Relaxed structures: R-3m CdCl2(0001) on P21/m TiS3(10-1)

5 cells of CdCl2(0001) on 2 of TiS3(10-1), with [10-10] along [010]; the film is strained by +2.3% and −0.5% in the plane and −0.7% along its normal. The learned potential PET-MAD placed the film on the substrate, for up to three pairs of terminations. DFT then relaxed up to 6 Å on each side of the interface, with the rest of the substrate held and the rest of the film rigid, and the same atoms of each slab alone.

The interface (20 Cd, 40 Cl, 60 S and 20 Ti atoms), relaxed in r2SCAN+rVV10:
140
Lattice="-6.8057 0 0 -3.4028 -9.5479 0 0 0 57.6" pbc="T T F"
S -5.953 -3.381 6.815
S -2.55 -3.381 6.815
S -5.958 -6.559 6.996
S -2.555 -6.559 6.996
S -4.253 -0.654 7.135
S -0.85 -0.654 7.135
Ti -7.657 -4.843 7.664
Ti -4.254 -4.843 7.664
Ti -5.956 -1.575 8.687
Ti -2.553 -1.575 8.687
S -7.655 -9.344 8.984
S -4.253 -9.344 8.984
S -5.954 -6.071 8.992
S -2.551 -6.071 8.992
S -7.655 -3.16 9.484
S -4.252 -3.16 9.484
S -5.955 -1.363 11.353
S -2.552 -1.363 11.353
S -7.656 -8.103 11.74
S -4.253 -8.103 11.74
S -5.955 -4.762 11.73
S -2.552 -4.762 11.73
Ti -7.656 -2.986 12.067
Ti -4.253 -2.986 12.067
Ti -9.358 -9.085 13.27
Ti -5.955 -9.085 13.27
S -7.656 -7.309 13.608
S -4.253 -7.309 13.608
S -5.955 -3.968 13.597
S -2.552 -3.968 13.597
S -4.253 -1.16 13.984
S -0.851 -1.16 13.984
S -9.358 -8.899 15.917
S -5.955 -8.899 15.917
S -7.656 -6.091 16.304
S -4.253 -6.091 16.304
S -5.955 -2.75 16.294
S -2.552 -2.75 16.294
Ti -4.253 -0.974 16.631
Ti -0.851 -0.974 16.631
Ti -5.955 -7.074 17.834
Ti -2.552 -7.074 17.834
S -7.656 -5.298 18.172
S -4.253 -5.298 18.172
S -5.955 -1.956 18.162
S -2.552 -1.956 18.162
S -7.656 -8.696 18.549
S -4.253 -8.696 18.549
S -5.955 -6.887 20.481
S -2.552 -6.887 20.481
S -7.656 -4.079 20.868
S -4.253 -4.079 20.868
S -5.955 -0.738 20.858
S -2.552 -0.738 20.858
Ti -7.656 -8.51 21.196
Ti -4.253 -8.51 21.196
Ti -5.955 -5.062 22.398
Ti -2.552 -5.062 22.398
S -9.358 -9.492 22.726
S -5.955 -9.492 22.726
S -7.656 -3.286 22.736
S -4.253 -3.286 22.736
S -7.657 -6.695 23.108
S -4.252 -6.695 23.108
S -5.954 -4.891 24.985
S -2.552 -4.892 24.979
S -9.354 -8.281 25.5
S -5.951 -8.269 25.461
S -4.251 -1.976 25.524
S -0.843 -1.979 25.52
Ti -7.655 -6.495 25.774
Ti -4.253 -6.496 25.775
Ti -5.956 -3.226 26.846
Ti -2.553 -3.233 26.837
S -9.359 -7.394 27.338
S -5.957 -7.442 27.324
S -4.252 -1.508 27.52
S -0.859 -1.505 27.515
S -7.65 -4.708 27.666
S -4.253 -4.709 27.665
Cl -9.336 -8.917 30.636
Cl -5.921 -3.15 30.633
Cl -2.522 -1.28 30.628
Cl -5.915 -6.981 30.656
Cl -2.526 -5.109 30.705
Cd -7.07 -8.902 32.031
Cd -3.66 -7.006 32.095
Cd -7.065 -5.083 32.053
Cd -3.662 -3.181 32.072
Cd -7.057 -1.264 32.067
Cl -4.811 -8.916 33.473
Cl -8.194 -7.016 33.484
Cl -4.822 -5.076 33.487
Cl -1.388 -3.167 33.477
Cl -4.785 -1.262 33.472
Cl -7.011 -8.905 36.407
Cl -3.608 -6.995 36.407
Cl -7.011 -5.086 36.407
Cl -3.608 -3.176 36.407
Cl -7.011 -1.267 36.407
Cd -4.748 -8.905 37.83
Cd -8.151 -6.996 37.83
Cd -4.748 -5.086 37.83
Cd -1.346 -3.176 37.83
Cd -4.748 -1.267 37.83
Cl -9.291 -8.905 39.251
Cl -5.888 -6.995 39.251
Cl -2.485 -5.086 39.251
Cl -5.888 -3.176 39.251
Cl -2.485 -1.267 39.251
Cl -4.743 -8.905 42.158
Cl -8.146 -6.995 42.158
Cl -4.743 -5.086 42.158
Cl -1.34 -3.176 42.158
Cl -4.743 -1.267 42.158
Cd -9.286 -8.905 43.581
Cd -5.883 -6.996 43.581
Cd -2.48 -5.086 43.581
Cd -5.883 -3.176 43.581
Cd -2.48 -1.267 43.581
Cl -7.022 -8.905 45.003
Cl -3.619 -6.995 45.003
Cl -7.022 -5.086 45.003
Cl -3.619 -3.176 45.003
Cl -7.022 -1.267 45.003
Cl -9.241 -8.906 47.929
Cl -5.838 -6.996 47.929
Cl -2.435 -5.087 47.929
Cl -5.838 -3.177 47.929
Cl -2.435 -1.268 47.929
Cd -6.977 -8.907 49.351
Cd -3.574 -6.997 49.351
Cd -6.977 -5.088 49.351
Cd -3.574 -3.178 49.351
Cd -6.977 -1.268 49.351
Cl -4.712 -8.908 50.779
Cl -8.114 -6.999 50.779
Cl -4.712 -5.089 50.779
Cl -1.309 -3.18 50.779
Cl -4.711 -1.27 50.779

The strained slab of R-3m CdCl2(0001) alone (20 Cd and 40 Cl atoms), relaxed in r2SCAN+rVV10:
60
Lattice="-6.8057 0 0 -3.4028 -9.5479 0 0 0 33.6" pbc="T T F"
Cl -9.324 -8.9 6.715
Cl -5.921 -6.99 6.715
Cl -2.518 -5.081 6.715
Cl -5.921 -3.171 6.715
Cl -2.518 -1.262 6.715
Cd -7.056 -8.9 8.142
Cd -3.653 -6.991 8.142
Cd -7.056 -5.081 8.142
Cd -3.653 -3.172 8.142
Cd -7.056 -1.262 8.142
Cl -4.791 -8.902 9.56
Cl -8.194 -6.992 9.56
Cl -4.791 -5.083 9.56
Cl -1.388 -3.173 9.56
Cl -4.791 -1.263 9.56
Cl -7.007 -8.902 12.512
Cl -3.604 -6.992 12.512
Cl -7.007 -5.082 12.512
Cl -3.604 -3.173 12.512
Cl -7.007 -1.263 12.512
Cd -4.744 -8.902 13.935
Cd -8.147 -6.992 13.935
Cd -4.744 -5.083 13.935
Cd -1.341 -3.173 13.935
Cd -4.744 -1.264 13.935
Cl -9.286 -8.902 15.357
Cl -5.883 -6.992 15.357
Cl -2.48 -5.083 15.357
Cl -5.883 -3.173 15.357
Cl -2.48 -1.263 15.357
Cl -4.738 -8.902 18.264
Cl -8.141 -6.992 18.264
Cl -4.738 -5.082 18.264
Cl -1.335 -3.173 18.264
Cl -4.738 -1.263 18.264
Cd -9.281 -8.902 19.687
Cd -5.878 -6.992 19.687
Cd -2.475 -5.083 19.687
Cd -5.878 -3.173 19.687
Cd -2.475 -1.264 19.687
Cl -7.018 -8.902 21.109
Cl -3.615 -6.992 21.109
Cl -7.018 -5.083 21.109
Cl -3.615 -3.173 21.109
Cl -7.018 -1.263 21.109
Cl -9.237 -8.903 24.035
Cl -5.834 -6.993 24.035
Cl -2.431 -5.083 24.035
Cl -5.834 -3.174 24.035
Cl -2.431 -1.264 24.035
Cd -6.972 -8.904 25.456
Cd -3.57 -6.994 25.456
Cd -6.972 -5.085 25.456
Cd -3.57 -3.175 25.456
Cd -6.972 -1.265 25.456
Cl -4.707 -8.905 26.884
Cl -8.11 -6.996 26.884
Cl -4.707 -5.086 26.884
Cl -1.304 -3.176 26.884
Cl -4.707 -1.267 26.884
